Relaxed structures: Zn0.5Cd0.5Se/Cd0.375Mg0.625S0.25Se0.375Te0.375 on InP(001)

Each layer is strained to the substrate's lattice, and an alloy is one quasirandom cell.

Bulk Cd0.375Mg0.625S0.25Se0.375Te0.375, strained in its (001) plane (6 Cd, 10 Mg, 4 S, 6 Se and 6 Te atoms), relaxed in r2SCAN+rVV10:
32
Lattice="8.3226 0 0 0 8.3226 0 0 0 12.7882" pbc="T T T"
Mg 4.158 0.062 0.46
Mg 4.267 4.092 0.625
Cd 0.101 8.214 0.662
Mg 8.213 4.287 0.794
Se 6.2 4.17 2.297
Te 6.206 8.305 2.318
Te 2.107 4.175 2.378
Te 2.218 8.3 2.425
Cd 6.373 2.176 4.013
Mg 1.888 2.084 4.132
Cd 6.192 6.137 4.052
Mg 2.081 6.226 4.206
S 8.32 2.122 5.671
Te 4.154 2.162 5.684
Se 4.139 6.144 5.705
Se 8.3 6.213 5.669
Cd 8.173 0.067 7.188
Cd 0.043 4.109 7.299
Cd 4.304 8.235 7.273
Mg 4.104 4.275 7.417
S 2.124 4.189 8.841
Se 6.205 4.167 8.851
Te 2.057 8.32 8.893
S 6.254 8.306 8.901
Mg 6.073 2.02 10.272
Mg 6.245 6.287 10.312
Mg 2.256 2.296 10.374
Mg 2.079 6.052 10.428
Se 8.291 6.137 11.84
S 4.194 2.124 11.878
Te 8.297 2.16 11.867
Se 4.195 6.193 11.886

A superlattice of the two layers (21 Cd, 15 Mg, 5 S, 33 Se, 10 Te and 12 Zn atoms), relaxed in r2SCAN:
96
Lattice="8.3226 0 0 0 8.3226 0 0 0 36.7539" pbc="T T T"
Zn 0.02 0.057 0.689
Cd 0.033 4.097 0.713
Cd 4.132 4.204 0.933
Cd 4.144 8.301 0.89
Se 6.41 0.107 2.21
Se 1.911 0.002 2.293
Se 6.305 4.075 2.365
Se 2.015 4.178 2.462
Zn 2.031 2.044 3.702
Zn 6.302 2.045 3.706
Zn 1.999 6.298 3.725
Cd 6.318 6.303 3.76
Se 4.162 1.961 4.961
Se 0.008 2.077 5.123
Se 4.035 6.358 5.089
Se 0.131 6.244 5.285
Zn 0.037 0.047 6.521
Zn 4.12 0.041 6.484
Zn 0.037 4.111 6.53
Cd 4.113 4.116 6.496
Se 6.234 0.007 7.762
Se 2.085 0.126 7.894
Se 6.349 4.162 7.903
Se 1.963 4.045 8.037
Zn 2.048 2.035 9.432
Cd 6.308 2.03 9.444
Cd 2.038 6.296 9.421
Cd 6.302 6.301 9.435
Se 4.056 2.054 10.808
Se 0.138 1.931 10.975
Se 4.167 6.251 10.954
Se 0.012 6.374 11.11
Cd 4.12 4.1 12.443
Zn 0.059 0.033 12.548
Cd 4.107 0.044 12.503
Cd 0.05 4.111 12.459
Se 6.34 0.13 13.915
Se 6.237 4.026 13.98
Se 1.992 -0.001 14.083
Se 2.097 4.148 14.109
Zn 2.062 2.079 15.438
Zn 6.267 2.057 15.417
Zn 2.094 6.229 15.422
Cd 6.238 6.26 15.369
Se 4.17 2.082 16.771
Se 8.318 2.125 16.784
Se 0.102 6.169 16.827
Se 4.066 6.221 16.882
Mg 4.122 0.026 18.273
Cd 0.09 8.312 18.336
Mg 4.188 4.116 18.357
Mg 8.267 4.146 18.357
Se 6.239 4.161 19.877
Te 6.221 8.316 20.014
Te 2.051 4.146 20.084
Te 2.157 0.003 20.165
Cd 6.353 2.218 21.663
Cd 6.229 6.098 21.676
Mg 1.86 2.096 21.865
Mg 2.059 6.21 21.873
Te 4.152 2.177 23.346
Se 4.153 6.136 23.313
Se 8.297 6.203 23.336
S 8.279 2.128 23.351
Cd 8.173 0.06 24.843
Cd 4.302 8.222 24.887
Cd 0.042 4.113 24.967
Mg 4.11 4.298 25.047
S 2.141 4.184 26.467
Se 6.191 4.179 26.483
Te 2.07 8.31 26.526
S 6.239 8.306 26.529
Mg 6.072 2.026 27.869
Mg 6.232 6.294 27.922
Mg 2.27 2.292 27.988
Mg 2.094 6.037 28.044
Te 8.296 2.19 29.446
Se 8.288 6.129 29.408
S 4.205 2.142 29.476
Se 4.198 6.181 29.501
Mg 4.144 0.076 30.806
Mg 4.279 4.083 31.031
Cd 0.11 8.219 30.98
Mg 8.192 4.311 31.166
Te 6.21 8.304 32.615
Te 2.085 4.184 32.729
Se 6.214 4.18 32.715
Te 2.214 8.293 32.744
Mg 1.83 2.069 34.425
Cd 6.415 2.117 34.364
Cd 6.215 6.206 34.427
Mg 2.086 6.236 34.538
Te 4.111 2.114 35.903
S 0.028 1.968 36.035
Se 4.131 6.231 36.025
Se 0.016 6.342 36.035
